Relaxed structures from a DFT study of Cl at the Σ3 (112)[1-10] symmetric tilt grain boundary in fcc Rh

They can include metastable forms and reference structures, such as a clean host or a free molecule. Learned potentials proposed many of the starting structures, and made any amorphous part.

A periodic cell (1 Cl and 127 Rh atoms), relaxed in r2SCAN with the first 24 atoms held:
128
Lattice="5.3749 6.5829 0 -5.3749 6.5829 0 0 0 25.2378" pbc="T T T"
Rh 0.672 1.58 0.533
Rh -2.016 8.163 0.533
Rh 0.672 8.163 0.533
Rh 3.359 8.163 0.533
Rh -3.359 6.036 1.347
Rh -0.672 6.036 1.347
Rh 2.016 6.036 1.347
Rh 4.703 6.036 1.347
Rh -2.016 3.812 1.971
Rh 0.672 3.812 1.971
Rh -2.016 10.395 1.971
Rh 0.672 10.395 1.971
Rh -4.703 7.104 23.267
Rh -2.016 7.104 23.267
Rh 0.672 7.104 23.267
Rh 3.359 7.104 23.267
Rh -0.672 2.744 23.891
Rh 2.016 2.744 23.891
Rh -0.672 9.327 23.891
Rh 2.016 9.327 23.891
Rh -2.016 4.871 24.705
Rh 0.672 4.871 24.705
Rh 3.359 4.871 24.705
Rh 0.672 11.454 24.705
Rh -0.672 1.646 2.812
Rh -3.36 8.228 2.811
Rh -0.672 8.229 2.812
Rh 2.017 8.227 2.811
Rh -4.705 6.021 3.637
Rh -2.015 6.021 3.637
Rh 0.672 6.021 3.638
Rh 3.36 6.022 3.638
Rh -0.673 3.832 4.33
Rh 2.015 3.834 4.33
Rh -0.673 10.416 4.332
Rh 2.014 10.416 4.33
Rh 0.675 1.646 5.146
Rh -2.014 8.228 5.14
Rh 0.67 8.229 5.14
Rh 3.356 8.229 5.146
Rh -3.364 6.035 5.939
Rh -0.673 6.039 5.94
Rh 2.017 6.035 5.94
Rh 4.702 6.032 5.942
Rh -2.015 3.837 6.655
Rh 0.671 3.837 6.655
Rh -2.014 10.416 6.66
Rh 0.67 10.416 6.66
Rh -3.37 8.224 7.449
Rh -0.674 1.648 7.453
Rh -0.674 8.228 7.461
Rh 2.022 8.224 7.45
Rh -4.707 6.04 8.268
Rh -2.022 6.04 8.251
Rh 0.677 6.041 8.251
Rh 3.363 6.04 8.269
Rh -0.673 3.875 8.975
Rh 2.016 3.85 8.961
Rh -0.674 10.428 8.991
Rh 2.012 10.433 8.962
Rh 0.658 1.652 9.781
Rh -2.057 8.234 9.761
Rh 0.71 8.234 9.761
Rh 3.371 8.236 9.782
Rh -0.674 6.031 10.582
Rh -3.369 6.063 10.632
Rh 2.022 6.062 10.632
Rh 4.701 6.051 10.643
Rh -2.027 3.833 11.264
Rh 0.681 3.834 11.264
Rh -2.02 10.417 11.263
Rh 0.674 10.417 11.263
Rh -0.674 1.704 12.093
Rh -3.438 8.299 12.075
Rh 2.09 8.3 12.076
Cl -0.675 7.768 12.168
Rh -0.675 4.933 13.173
Rh -3.368 4.985 13.152
Rh 2.017 4.985 13.153
Rh -0.675 11.554 13.158
Rh -4.705 7.113 13.975
Rh -2.04 7.147 13.989
Rh 0.693 7.147 13.991
Rh 3.358 7.112 13.975
Rh -0.673 2.76 14.617
Rh 2.01 2.769 14.589
Rh 2.018 9.352 14.588
Rh -0.673 9.366 14.704
Rh 3.354 4.936 15.449
Rh 0.672 11.518 15.449
Rh -2.019 4.928 15.454
Rh 0.671 4.928 15.455
Rh -3.359 7.139 16.266
Rh -0.674 7.146 16.283
Rh 2.012 7.139 16.266
Rh 4.701 7.143 16.269
Rh -2.017 2.747 16.97
Rh 0.671 2.746 16.97
Rh -2.024 9.331 16.984
Rh 0.676 9.331 16.984
Rh -3.361 4.936 17.782
Rh -0.673 4.933 17.78
Rh 2.014 4.936 17.783
Rh -0.673 11.519 17.782
Rh -4.707 7.126 18.582
Rh -2.019 7.124 18.581
Rh 0.674 7.125 18.581
Rh 3.362 7.126 18.581
Rh -0.673 2.743 19.296
Rh 2.014 2.745 19.294
Rh -0.673 9.328 19.3
Rh 2.015 9.329 19.294
Rh -2.016 4.936 20.096
Rh 0.671 4.935 20.096
Rh 3.359 4.937 20.099
Rh 0.67 11.52 20.099
Rh -3.359 7.125 20.906
Rh -0.672 7.124 20.907
Rh 2.015 7.125 20.905
Rh 4.702 7.124 20.912
Rh -2.015 2.728 21.601
Rh 0.671 2.729 21.602
Rh -2.016 9.311 21.6
Rh 0.672 9.311 21.6
Rh -3.359 4.936 22.426
Rh -0.672 4.937 22.425
Rh 2.015 4.936 22.426
Rh -0.672 11.518 22.427

A periodic cell (1 Cl and 127 Rh atoms), relaxed in r2SCAN with the first 24 atoms held:
128
Lattice="5.3749 6.5829 0 -5.3749 6.5829 0 0 0 25.2378" pbc="T T T"
Rh 0.672 1.58 0.533
Rh -2.016 8.163 0.533
Rh 0.672 8.163 0.533
Rh 3.359 8.163 0.533
Rh -3.359 6.036 1.347
Rh -0.672 6.036 1.347
Rh 2.016 6.036 1.347
Rh 4.703 6.036 1.347
Rh -2.016 3.812 1.971
Rh 0.672 3.812 1.971
Rh -2.016 10.395 1.971
Rh 0.672 10.395 1.971
Rh -4.703 7.104 23.267
Rh -2.016 7.104 23.267
Rh 0.672 7.104 23.267
Rh 3.359 7.104 23.267
Rh -0.672 2.744 23.891
Rh 2.016 2.744 23.891
Rh -0.672 9.327 23.891
Rh 2.016 9.327 23.891
Rh -2.016 4.871 24.705
Rh 0.672 4.871 24.705
Rh 3.359 4.871 24.705
Rh 0.672 11.454 24.705
Rh -0.672 1.645 2.812
Rh -3.36 8.231 2.811
Rh -0.672 8.227 2.808
Rh 2.017 8.231 2.811
Rh -4.706 6.025 3.637
Rh -2.019 6.026 3.645
Rh 0.673 6.025 3.646
Rh 3.36 6.025 3.639
Rh -0.674 3.836 4.331
Rh 2.014 3.837 4.328
Rh -0.674 10.422 4.328
Rh 2.013 10.42 4.327
Rh 0.67 1.653 5.143
Rh -2.016 8.24 5.139
Rh 0.669 8.24 5.141
Rh 3.357 8.236 5.144
Rh -3.355 6.048 5.933
Rh 2.006 6.047 5.934
Rh 4.7 6.048 5.95
Rh -0.676 6.053 5.951
Rh 0.668 10.428 6.649
Rh -2.019 3.847 6.656
Rh 0.67 3.846 6.654
Rh -2.014 10.429 6.651
Rh -0.677 1.647 7.47
Rh -3.36 8.24 7.459
Rh -0.675 8.23 7.459
Rh 2.012 8.237 7.462
Rh -4.706 6.044 8.248
Rh 3.358 6.047 8.266
Rh -2.026 6.053 8.274
Rh 0.669 6.051 8.27
Rh -0.679 3.869 8.963
Rh 2.03 3.887 8.961
Rh -0.675 10.441 8.952
Rh 1.993 10.461 8.964
Rh 0.696 1.721 9.755
Rh -2.012 8.246 9.791
Rh 0.665 8.229 9.788
Rh 3.33 8.268 9.767
Rh -0.7 6.074 10.648
Rh 1.997 6.079 10.63
Rh -3.373 6.092 10.667
Cl 4.951 6.212 11.229
Rh -2.014 3.849 11.261
Rh 0.671 3.873 11.253
Rh -2.035 10.414 11.251
Rh 0.687 10.374 11.264
Rh -0.662 1.784 12.112
Rh -3.346 8.34 12.103
Rh -0.673 8.303 12.087
Rh 2.023 8.291 12.083
Rh 2.02 4.987 13.15
Rh -3.348 4.965 13.167
Rh -0.671 4.984 13.161
Rh -0.666 11.506 13.195
Rh -4.684 7.131 14
Rh -2.012 7.115 13.964
Rh 0.675 7.116 13.961
Rh 3.359 7.123 13.985
Rh -0.67 2.76 14.61
Rh 2.02 2.76 14.605
Rh -0.669 9.329 14.618
Rh 2.018 9.333 14.602
Rh -2.012 4.926 15.449
Rh 0.676 4.928 15.444
Rh 3.36 4.922 15.456
Rh 0.682 11.504 15.468
Rh -3.354 7.129 16.274
Rh -0.668 7.126 16.268
Rh 2.016 7.127 16.271
Rh 4.705 7.129 16.276
Rh -2.014 2.736 16.968
Rh 0.674 2.738 16.965
Rh -2.012 9.318 16.968
Rh 0.674 9.316 16.969
Rh -3.355 4.926 17.781
Rh -0.67 4.923 17.777
Rh 2.015 4.925 17.779
Rh -0.671 11.508 17.783
Rh -4.699 7.119 18.581
Rh -2.013 7.119 18.577
Rh 0.674 7.117 18.576
Rh 3.36 7.119 18.58
Rh -0.67 2.74 19.292
Rh 2.017 2.74 19.292
Rh -0.671 9.321 19.295
Rh 2.017 9.322 19.293
Rh -2.013 4.932 20.095
Rh 0.673 4.931 20.097
Rh 3.36 4.932 20.096
Rh 0.673 11.514 20.097
Rh -3.357 7.12 20.906
Rh -0.67 7.12 20.908
Rh 2.016 7.12 20.906
Rh 4.704 7.12 20.906
Rh -2.014 2.725 21.599
Rh 0.672 2.724 21.599
Rh -2.015 9.308 21.599
Rh 0.673 9.308 21.599
Rh -3.358 4.934 22.426
Rh -0.671 4.934 22.427
Rh 2.017 4.933 22.426
Rh -0.671 11.517 22.426

A periodic cell (1 Cl and 127 Rh atoms), relaxed in r2SCAN with the first 24 atoms held:
128
Lattice="5.3749 6.5829 0 -5.3749 6.5829 0 0 0 25.2378" pbc="T T T"
Rh 0.672 1.58 0.533
Rh -2.016 8.163 0.533
Rh 0.672 8.163 0.533
Rh 3.359 8.163 0.533
Rh -3.359 6.036 1.347
Rh -0.672 6.036 1.347
Rh 2.016 6.036 1.347
Rh 4.703 6.036 1.347
Rh -2.016 3.812 1.971
Rh 0.672 3.812 1.971
Rh -2.016 10.395 1.971
Rh 0.672 10.395 1.971
Rh -4.703 7.104 23.267
Rh -2.016 7.104 23.267
Rh 0.672 7.104 23.267
Rh 3.359 7.104 23.267
Rh -0.672 2.744 23.891
Rh 2.016 2.744 23.891
Rh -0.672 9.327 23.891
Rh 2.016 9.327 23.891
Rh -2.016 4.871 24.705
Rh 0.672 4.871 24.705
Rh 3.359 4.871 24.705
Rh 0.672 11.454 24.705
Rh -0.673 1.645 2.814
Rh -3.36 8.226 2.812
Rh -0.672 8.225 2.812
Rh 2.016 8.228 2.814
Rh -4.705 6.018 3.638
Rh -2.016 6.015 3.635
Rh 0.674 6.017 3.638
Rh 3.359 6.014 3.64
Rh -0.668 3.829 4.34
Rh 2.016 3.827 4.33
Rh -0.674 10.409 4.331
Rh 2.01 10.412 4.34
Rh 0.671 1.64 5.141
Rh -2.016 8.223 5.146
Rh 0.671 8.223 5.141
Rh 3.359 8.224 5.144
Rh -3.359 6.036 5.937
Rh -0.675 6.035 5.938
Rh 2.014 6.032 5.945
Rh 4.702 6.032 5.946
Rh -2.016 3.837 6.669
Rh 0.668 3.831 6.653
Rh -2.015 10.408 6.665
Rh 0.676 10.414 6.652
Rh -0.675 1.634 7.461
Rh -3.358 8.224 7.462
Rh -0.674 8.224 7.461
Rh 2.015 8.216 7.461
Rh -4.692 6.031 8.26
Rh -2.016 6.024 8.263
Rh 0.66 6.03 8.26
Rh 3.359 6.016 8.265
Rh -0.675 3.838 8.966
Rh 2.002 3.828 8.964
Rh -0.662 10.411 8.965
Rh 2.015 10.422 8.966
Rh 0.684 1.632 9.798
Rh -2.016 8.217 9.789
Rh 0.657 8.216 9.797
Rh 3.358 8.229 9.791
Rh -3.345 6.057 10.645
Rh -0.69 6.056 10.644
Rh 1.942 6.063 10.605
Rh 4.773 6.061 10.605
Rh -2.017 3.827 11.282
Rh 0.584 3.792 11.27
Rh 0.757 10.374 11.272
Cl 3.357 4.393 11.489
Rh -0.682 1.677 12.087
Rh -3.369 8.292 12.065
Rh -0.666 8.293 12.065
Rh 2.022 8.26 12.088
Rh -3.347 5.014 13.164
Rh -0.69 5.013 13.165
Rh 1.926 4.993 13.187
Rh -0.588 11.575 13.188
Rh -4.688 7.148 13.986
Rh 0.655 7.148 13.985
Rh 3.358 7.129 13.979
Rh -2.016 7.151 13.954
Rh -0.674 2.775 14.593
Rh 2.015 2.766 14.61
Rh -0.675 9.35 14.61
Rh 2.015 9.358 14.593
Rh -2.017 4.947 15.449
Rh 0.663 4.947 15.459
Rh 3.357 4.936 15.457
Rh 0.678 11.531 15.459
Rh -3.357 7.151 16.279
Rh -0.677 7.151 16.278
Rh 2.01 7.151 16.265
Rh 4.705 7.151 16.265
Rh -2.017 2.753 16.96
Rh 0.666 2.755 16.97
Rh -2.016 9.336 16.967
Rh 0.675 9.338 16.969
Rh -3.355 4.941 17.785
Rh -0.678 4.941 17.785
Rh 2.013 4.942 17.775
Rh -0.671 11.524 17.775
Rh -4.704 7.131 18.581
Rh -2.016 7.131 18.585
Rh 0.672 7.131 18.581
Rh 3.359 7.132 18.576
Rh -0.675 2.75 19.292
Rh 2.014 2.752 19.292
Rh -0.672 9.335 19.292
Rh 2.017 9.333 19.293
Rh -2.016 4.941 20.101
Rh 0.673 4.941 20.096
Rh 3.359 4.941 20.092
Rh 0.671 11.523 20.096
Rh -3.36 7.127 20.909
Rh -0.672 7.128 20.908
Rh 2.015 7.127 20.906
Rh 4.703 7.126 20.906
Rh -2.016 2.729 21.599
Rh 0.671 2.732 21.598
Rh -2.016 9.315 21.597
Rh 0.673 9.314 21.599
Rh -3.359 4.938 22.427
Rh -0.672 4.938 22.427
Rh 2.016 4.938 22.425
Rh -0.672 11.52 22.425

A periodic cell (1 Cl and 127 Rh atoms), relaxed in r2SCAN with the first 24 atoms held:
128
Lattice="5.3749 6.5829 0 -5.3749 6.5829 0 0 0 25.2378" pbc="T T T"
Rh 0.672 1.58 0.533
Rh -2.016 8.163 0.533
Rh 0.672 8.163 0.533
Rh 3.359 8.163 0.533
Rh -3.359 6.036 1.347
Rh -0.672 6.036 1.347
Rh 2.016 6.036 1.347
Rh 4.703 6.036 1.347
Rh -2.016 3.812 1.971
Rh 0.672 3.812 1.971
Rh -2.016 10.395 1.971
Rh 0.672 10.395 1.971
Rh -4.703 7.104 23.267
Rh -2.016 7.104 23.267
Rh 0.672 7.104 23.267
Rh 3.359 7.104 23.267
Rh -0.672 2.744 23.891
Rh 2.016 2.744 23.891
Rh -0.672 9.327 23.891
Rh 2.016 9.327 23.891
Rh -2.016 4.871 24.705
Rh 0.672 4.871 24.705
Rh 3.359 4.871 24.705
Rh 0.672 11.454 24.705
Rh -0.672 1.65 2.815
Rh -3.362 8.23 2.813
Rh -0.671 8.226 2.811
Rh 2.018 8.232 2.813
Rh -4.704 6.031 3.645
Rh -2.016 6.027 3.639
Rh 0.673 6.027 3.639
Rh 3.36 6.03 3.644
Rh -0.673 3.842 4.333
Rh 2.014 3.839 4.335
Rh -0.673 10.418 4.31
Rh 2.015 10.423 4.335
Rh -2.014 8.231 5.141
Rh 0.67 8.232 5.142
Rh 0.673 1.653 5.151
Rh 3.358 8.236 5.151
Rh -0.673 6.043 5.946
Rh -3.345 6.055 5.943
Rh 1.999 6.055 5.942
Rh 4.702 6.062 5.94
Rh -2.061 10.421 6.615
Rh 0.715 10.423 6.618
Rh -2.005 3.842 6.662
Rh 0.662 3.842 6.663
Rh -0.673 1.663 7.476
Rh -3.356 8.23 7.49
Rh -0.673 8.191 7.485
Rh 2.01 8.231 7.491
Rh -2.011 6.045 8.288
Rh 0.669 6.045 8.286
Rh -4.676 6.085 8.293
Rh 3.334 6.087 8.293
Cl -0.678 10.647 8.558
Rh 1.949 3.846 9.004
Rh -0.673 3.861 8.989
Rh 2.081 10.43 9.004
Rh 0.667 1.65 9.831
Rh -2.029 8.2 9.838
Rh 0.683 8.2 9.837
Rh 3.362 8.233 9.831
Rh -3.374 6.046 10.673
Rh 2.03 6.045 10.673
Rh -0.672 6.059 10.665
Rh 4.702 6.106 10.755
Rh -2.018 3.836 11.296
Rh 0.673 3.836 11.296
Rh -2.01 10.428 11.282
Rh 0.665 10.429 11.281
Rh -0.674 1.728 12.113
Rh -3.358 8.297 12.103
Rh -0.672 8.305 12.088
Rh 2.012 8.296 12.103
Rh -3.36 4.988 13.167
Rh -0.673 4.995 13.168
Rh 2.014 4.989 13.167
Rh -0.673 11.57 13.168
Rh -4.706 7.119 13.975
Rh -2.019 7.116 13.97
Rh 0.674 7.116 13.97
Rh 3.361 7.118 13.975
Rh -0.673 2.763 14.607
Rh 2.015 2.758 14.607
Rh -0.673 9.338 14.601
Rh 2.012 9.341 14.607
Rh -2.017 4.929 15.446
Rh 0.671 4.93 15.446
Rh 3.358 4.925 15.448
Rh 0.671 11.508 15.448
Rh -3.361 7.135 16.268
Rh -0.673 7.133 16.268
Rh 2.015 7.135 16.269
Rh 4.702 7.134 16.27
Rh -2.017 2.741 16.965
Rh 0.671 2.741 16.964
Rh -2.016 9.321 16.964
Rh 0.67 9.321 16.964
Rh -3.36 4.928 17.776
Rh -0.672 4.929 17.779
Rh 2.014 4.929 17.777
Rh -0.673 11.511 17.777
Rh -4.703 7.121 18.577
Rh -2.016 7.121 18.577
Rh 0.671 7.121 18.577
Rh 3.359 7.121 18.577
Rh -0.673 2.742 19.29
Rh 2.015 2.741 19.292
Rh -0.673 9.324 19.291
Rh 2.014 9.324 19.292
Rh -2.017 4.933 20.094
Rh 0.672 4.933 20.094
Rh 3.359 4.933 20.094
Rh 0.671 11.516 20.094
Rh -3.36 7.122 20.906
Rh -0.672 7.121 20.906
Rh 2.015 7.122 20.905
Rh 4.703 7.122 20.905
Rh -2.016 2.726 21.597
Rh 0.671 2.727 21.597
Rh -2.016 9.309 21.598
Rh 0.672 9.309 21.598
Rh -3.359 4.935 22.425
Rh -0.672 4.934 22.425
Rh 2.016 4.935 22.425
Rh -0.672 11.517 22.425

A periodic cell (1 Cl and 128 Rh atoms), relaxed in r2SCAN with the first 24 atoms held:
129
Lattice="5.3749 6.5829 0 -5.3749 6.5829 0 0 0 25.2378" pbc="T T T"
Rh 0.672 1.58 0.533
Rh -2.016 8.163 0.533
Rh 0.672 8.163 0.533
Rh 3.359 8.163 0.533
Rh -3.359 6.036 1.347
Rh -0.672 6.036 1.347
Rh 2.016 6.036 1.347
Rh 4.703 6.036 1.347
Rh -2.016 3.812 1.971
Rh 0.672 3.812 1.971
Rh -2.016 10.395 1.971
Rh 0.672 10.395 1.971
Rh -4.703 7.104 23.267
Rh -2.016 7.104 23.267
Rh 0.672 7.104 23.267
Rh 3.359 7.104 23.267
Rh -0.672 2.744 23.891
Rh 2.016 2.744 23.891
Rh -0.672 9.327 23.891
Rh 2.016 9.327 23.891
Rh -2.016 4.871 24.705
Rh 0.672 4.871 24.705
Rh 3.359 4.871 24.705
Rh 0.672 11.454 24.705
Rh -0.672 1.639 2.801
Rh -3.359 8.223 2.804
Rh -0.671 8.222 2.801
Rh 2.015 8.22 2.8
Rh -4.705 6.009 3.619
Rh -2.014 6.009 3.619
Rh 0.676 6.005 3.618
Rh 3.355 6.006 3.619
Rh -0.67 3.818 4.318
Rh 2.015 3.816 4.321
Rh -0.674 10.401 4.317
Rh 2.015 10.399 4.3
Rh 0.672 1.628 5.123
Rh -2.017 8.211 5.123
Rh 0.672 8.206 5.119
Rh 3.359 8.206 5.119
Rh -3.361 6.013 5.904
Rh -0.673 6.013 5.905
Rh 2.014 6.008 5.913
Rh 4.701 6.013 5.905
Rh -2.023 3.804 6.618
Rh 0.665 3.811 6.64
Rh -2.01 10.394 6.64
Rh 0.678 10.387 6.619
Rh -0.682 1.615 7.423
Rh -3.36 8.201 7.433
Rh -0.664 8.198 7.424
Rh 2.014 8.184 7.423
Rh -4.709 5.993 8.194
Rh -2.01 5.993 8.193
Rh 0.661 6.008 8.223
Rh 3.369 6.008 8.223
Rh -0.684 3.808 8.94
Rh 2.014 3.816 8.933
Rh 2.015 10.343 8.918
Rh -0.663 10.391 8.94
Rh 0.67 1.604 9.729
Rh -2.018 8.187 9.731
Rh 0.66 8.197 9.77
Rh 3.366 8.196 9.77
Rh -3.361 5.876 10.402
Rh 2.014 6.047 10.487
Rh -0.7 6.037 10.581
Rh 4.729 6.036 10.581
Rh 0.555 3.857 11.192
Rh -1.902 10.441 11.194
Rh -2.041 3.795 11.291
Rh 0.695 10.379 11.291
Rh -3.361 7.673 12.006
Rh -0.679 1.625 12.07
Rh -0.667 8.209 12.071
Rh 2.014 8.226 12.084
Cl 2.013 3.195 12.76
Rh 2.013 5.451 12.984
Rh -3.362 5.101 13.145
Rh -0.701 5.111 13.149
Rh -0.648 11.694 13.149
Rh -4.72 7.206 14.084
Rh -2.001 7.206 14.083
Rh 0.634 7.257 14.078
Rh 3.394 7.255 14.077
Rh -0.678 2.866 14.617
Rh -0.67 9.449 14.618
Rh 2.015 9.452 14.602
Rh 2.015 2.777 14.904
Rh -2.014 4.996 15.476
Rh 0.665 5.03 15.46
Rh 3.363 5.029 15.461
Rh 0.668 11.579 15.476
Rh -0.668 7.211 16.346
Rh 2.014 7.207 16.327
Rh 4.696 7.211 16.346
Rh -3.361 7.182 16.366
Rh -2.022 2.814 16.996
Rh 0.676 9.398 16.995
Rh 0.645 2.814 17.058
Rh -1.991 9.396 17.058
Rh -3.36 4.985 17.808
Rh -0.676 4.99 17.805
Rh 2.014 4.991 17.795
Rh -0.67 11.573 17.805
Rh -4.707 7.17 18.635
Rh -2.012 7.171 18.635
Rh 0.677 7.168 18.63
Rh 3.354 7.168 18.63
Rh -0.688 2.785 19.335
Rh 2.014 2.79 19.328
Rh -0.658 9.368 19.335
Rh 2.014 9.363 19.318
Rh -2.015 4.968 20.114
Rh 0.672 4.966 20.118
Rh 3.358 4.966 20.118
Rh 0.671 11.551 20.113
Rh -3.359 7.149 20.939
Rh -0.671 7.148 20.935
Rh 2.015 7.147 20.934
Rh 4.702 7.148 20.935
Rh -2.021 2.75 21.619
Rh 0.67 2.751 21.613
Rh -2.014 9.334 21.613
Rh 0.676 9.333 21.619
Rh -3.359 4.948 22.435
Rh -0.672 4.946 22.437
Rh 2.016 4.946 22.438
Rh -0.671 11.529 22.437

A periodic cell (1 Cl and 127 Rh atoms), relaxed in r2SCAN with the first 24 atoms held:
128
Lattice="5.3749 6.5829 0 -5.3749 6.5829 0 0 0 25.2378" pbc="T T T"
Rh 0.672 1.58 0.533
Rh -2.016 8.163 0.533
Rh 0.672 8.163 0.533
Rh 3.359 8.163 0.533
Rh -3.359 6.036 1.347
Rh -0.672 6.036 1.347
Rh 2.016 6.036 1.347
Rh 4.703 6.036 1.347
Rh -2.016 3.812 1.971
Rh 0.672 3.812 1.971
Rh -2.016 10.395 1.971
Rh 0.672 10.395 1.971
Rh -4.703 7.104 23.267
Rh -2.016 7.104 23.267
Rh 0.672 7.104 23.267
Rh 3.359 7.104 23.267
Rh -0.672 2.744 23.891
Rh 2.016 2.744 23.891
Rh -0.672 9.327 23.891
Rh 2.016 9.327 23.891
Rh -2.016 4.871 24.705
Rh 0.672 4.871 24.705
Rh 3.359 4.871 24.705
Rh 0.672 11.454 24.705
Rh -0.668 1.647 2.817
Rh -3.357 8.231 2.812
Rh -0.674 8.232 2.812
Rh 2.011 8.23 2.817
Rh -4.703 6.024 3.638
Rh -2.016 6.03 3.64
Rh 0.672 6.025 3.638
Rh 3.359 6.027 3.64
Rh -0.672 3.842 4.324
Rh 2.016 3.839 4.332
Rh -0.674 10.422 4.333
Rh 2.015 10.425 4.324
Rh 0.667 1.654 5.134
Rh -2.016 8.239 5.147
Rh 0.676 8.237 5.134
Rh 3.359 8.247 5.147
Rh 2.017 6.048 5.942
Rh 4.699 6.048 5.942
Rh -3.361 6.051 5.938
Rh -0.672 6.052 5.938
Rh -2.014 3.842 6.654
Rh 0.673 3.849 6.653
Rh -2.015 10.42 6.676
Rh 0.673 10.431 6.654
Rh -0.674 1.662 7.46
Rh -3.369 8.246 7.46
Rh -0.663 8.246 7.461
Rh 2.017 8.245 7.46
Rh -2.016 6.038 8.217
Rh 3.36 6.05 8.279
Rh -4.691 6.078 8.259
Rh 0.66 6.079 8.259
Rh -0.671 3.867 8.965
Rh 2.012 3.876 8.955
Rh 2.014 10.45 8.966
Rh -0.67 10.457 8.955
Rh 0.615 1.675 9.779
Rh 3.359 8.229 9.809
Rh 0.727 8.258 9.779
Cl -2.018 7.847 10.325
Rh -3.423 6.006 10.648
Rh -0.611 6.005 10.646
Rh 2.02 6.071 10.655
Rh 4.696 6.072 10.657
Rh -2.016 10.459 11.241
Rh -2.016 3.824 11.277
Rh 0.689 3.841 11.252
Rh 0.653 10.423 11.252
Rh -0.674 1.718 12.103
Rh 2.016 8.301 12.102
Rh -3.401 8.331 12.156
Rh -0.632 8.328 12.155
Rh -3.362 4.978 13.163
Rh -0.671 4.979 13.163
Rh 2.014 4.978 13.168
Rh -0.672 11.561 13.168
Rh -4.713 7.105 13.985
Rh -2.016 7.113 13.991
Rh 0.681 7.106 13.986
Rh 3.359 7.108 13.966
Rh -0.675 2.753 14.609
Rh 2.012 2.753 14.621
Rh -0.671 9.335 14.621
Rh 2.016 9.336 14.609
Rh -2.016 4.921 15.445
Rh 0.67 4.923 15.448
Rh 3.358 4.924 15.449
Rh 0.672 11.505 15.447
Rh -3.362 7.128 16.278
Rh -0.671 7.128 16.279
Rh 2.018 7.129 16.271
Rh 4.7 7.13 16.271
Rh -2.016 2.735 16.967
Rh 0.67 2.735 16.971
Rh -2.017 9.316 16.971
Rh 0.672 9.318 16.97
Rh -3.36 4.924 17.777
Rh -0.672 4.924 17.778
Rh 2.016 4.924 17.779
Rh -0.673 11.507 17.778
Rh -4.705 7.116 18.581
Rh -2.015 7.117 18.581
Rh 0.674 7.117 18.581
Rh 3.359 7.116 18.579
Rh -0.673 2.739 19.294
Rh 2.014 2.738 19.295
Rh -0.672 9.321 19.295
Rh 2.015 9.322 19.294
Rh -2.016 4.931 20.096
Rh 0.672 4.931 20.096
Rh 3.359 4.931 20.096
Rh 0.672 11.514 20.096
Rh -3.359 7.12 20.907
Rh -0.672 7.12 20.907
Rh 2.015 7.12 20.908
Rh 4.703 7.119 20.908
Rh -2.015 2.725 21.599
Rh 0.67 2.725 21.599
Rh -2.015 9.308 21.599
Rh 0.673 9.308 21.599
Rh -3.36 4.934 22.426
Rh -0.671 4.935 22.426
Rh 2.017 4.934 22.426
Rh -0.672 11.517 22.426
